Relaxed structures: GaP0.1875Sb0.8125/In0.25Al0.75P on In0.27Ga0.73As(001)

Each layer is strained to the substrate's lattice, and an alloy is one quasirandom cell.

Bulk GaP0.1875Sb0.8125, strained in its (001) plane (GaP0.1875Sb0.8125), relaxed in r2SCAN+rVV10:
{"group": "C2", "cell": {"a": 11.538, "b": 11.538, "c": 12.319, "beta": 90.0}, "sites": [["Ga", "4c", 0.1101, 0.1243, 0.8759], ["Ga", "4c", 0.116, 0.1169, 0.3641], ["Ga", "4c", 0.1166, 0.8845, 0.1354], ["Ga", "4c", 0.1175, 0.8862, 0.6382], ["Ga", "4c", 0.1176, 0.3628, 0.1113], ["Ga", "4c", 0.1258, 0.6262, 0.8778], ["Ga", "4c", 0.1269, 0.3737, 0.6217], ["Ga", "4c", 0.1277, 0.6254, 0.3757], ["P", "2a", 0, 0.2413, 0], ["P", "4c", 0.0006, 0.0042, 0.7539], ["Sb", "2a", 0, 0.7572, 0], ["Sb", "2b", 0, 0.2436, 0.5], ["Sb", "2b", 0, 0.7573, 0.5], ["Sb", "4c", 0.001, 0.4961, 0.2469], ["Sb", "4c", 0.2429, 0.0007, 0.4997], ["Sb", "4c", 0.2452, 0.9986, 0.0004], ["Sb", "4c", 0.2474, 0.25, 0.7532], ["Sb", "4c", 0.2474, 0.2507, 0.2471]]}

Bulk In0.25Al0.75P, strained in its (001) plane (12 Al, 4 In and 16 P atoms), relaxed in r2SCAN+rVV10:
32
Lattice="8.1586 0 0 0 8.1586 0 0 0 10.6841" pbc="T T T"
Al 4.124 4.094 0.641
Al 8.112 4.097 0.639
Al 4.13 8.143 0.644
In 8.105 8.139 0.64
P 2.038 4.079 1.827
P 2.139 0.001 1.911
P 6.117 4.092 2.026
P 6.017 8.151 2.112
In 2.054 2.06 3.367
Al 6.102 2.056 3.376
In 2.056 6.099 3.364
Al 6.103 6.106 3.367
P 8.049 6.12 4.738
P 4.176 2.048 4.791
P 8.061 2.039 4.764
P 4.19 6.109 4.766
Al 4.122 4.094 6.036
Al 8.109 4.095 6.03
Al 4.125 8.142 6.044
Al 8.112 8.143 6.036
P 2.046 4.177 7.23
P 2.039 8.061 7.259
P 6.121 -0.001 7.394
P 6.105 4.08 7.366
Al 2.057 6.102 8.643
In 2.061 2.055 8.652
Al 6.104 2.056 8.663
Al 6.107 6.102 8.66
P 8.152 6.018 9.905
P 8.053 2.139 9.991
P 4.094 6.117 9.989
P 4.193 2.04 10.076

A superlattice of the two layers (17 Al, 24 Ga, 7 In, 29 P and 19 Sb atoms), relaxed in r2SCAN:
96
Lattice="8.1586 0 0 0 8.1586 0 0 0 34.5349" pbc="T T T"
Ga 0.075 0.009 0.848
Ga 8.1 4.078 0.756
Ga 3.99 0.046 0.921
Ga 4.131 4.037 0.869
P 2.001 0.048 2.276
Sb 1.996 4.053 2.316
Sb 6.147 0.035 2.398
Sb 6.161 4.035 2.485
Ga 2.022 6.279 3.668
Ga 1.921 1.905 3.825
Ga 6.119 6.158 3.944
Ga 6.293 1.982 4.09
P 0.101 1.962 5.408
Sb 4.032 1.987 5.4
Sb 0.079 6.155 5.392
Sb 3.989 6.188 5.387
Ga 0.058 3.922 6.766
Ga 0.142 0.112 6.93
Ga 4.053 4.088 6.896
Ga 3.921 0.01 7.066
P 2 0.03 8.43
Sb 6.143 0.024 8.425
Sb 6.161 4.06 8.427
Sb 2.016 4.067 8.454
Ga 2.026 1.892 9.879
Ga 2.011 6.285 9.854
Ga 6.146 6.152 10.021
Ga 6.122 2.014 10.054
Sb 4.01 1.968 11.535
Sb 4.021 6.202 11.546
Sb 0.059 1.986 11.564
Sb 0.063 6.203 11.563
Ga 0.059 4.097 13.043
Ga 4.024 4.062 13.023
Ga 0.142 0.014 13.262
Ga 3.925 0.039 13.28
Sb 6.118 4.045 14.562
Sb 6.13 0.035 14.698
P 2.014 0.051 14.732
Sb 2.046 4.077 14.678
Ga 6.076 6.079 16.148
Ga 2.064 6.267 16.095
Ga 1.937 1.949 16.225
Ga 6.258 2.082 16.285
Sb 0 6.036 17.642
Sb 4.092 2.02 17.738
P 0.018 2.118 17.662
Sb 4.069 6.144 17.764
In 8.102 0.11 19.221
Al 8.154 3.934 19.207
Al 4.131 0.018 19.403
Al 4.083 4.061 19.35
P 2.004 4.033 20.514
P 2.097 0.018 20.589
P 6.152 4.034 20.637
P 6.066 0.023 20.781
In 2.015 6.092 22.009
Al 6.135 6.086 21.982
In 2.048 2.044 22.082
Al 6.113 2.054 22.065
P 4.193 6.097 23.368
P 8.036 6.109 23.408
P 4.185 2.045 23.468
P 8.055 2.037 23.463
Al 4.125 4.102 24.687
Al 8.108 4.094 24.709
Al 4.131 8.122 24.688
Al 8.108 8.132 24.708
P 2.052 4.178 25.89
P 2.044 8.051 25.915
P 6.1 4.081 26.027
P 6.115 8.148 26.052
In 2.063 2.052 27.313
Al 6.102 2.052 27.316
Al 2.058 6.097 27.304
Al 6.105 6.099 27.317
P 8.146 6.015 28.558
P 4.098 6.113 28.64
P 4.199 2.039 28.733
P 8.046 2.137 28.653
Al 4.135 4.098 29.98
Al 8.098 4.103 29.984
Al 4.128 8.136 29.972
In 8.099 8.128 29.985
P 2.042 4.09 31.133
P 2.145 8.148 31.235
P 6.108 4.105 31.402
P 6.002 8.134 31.447
Al 6.093 2.029 32.702
In 2.058 2.071 32.653
In 2.082 6.087 32.693
Al 6.084 6.13 32.76
P 8.074 2.021 34.036
P 4.157 2.039 34.094
P 8.085 6.143 34.062
P 4.16 6.119 34.183
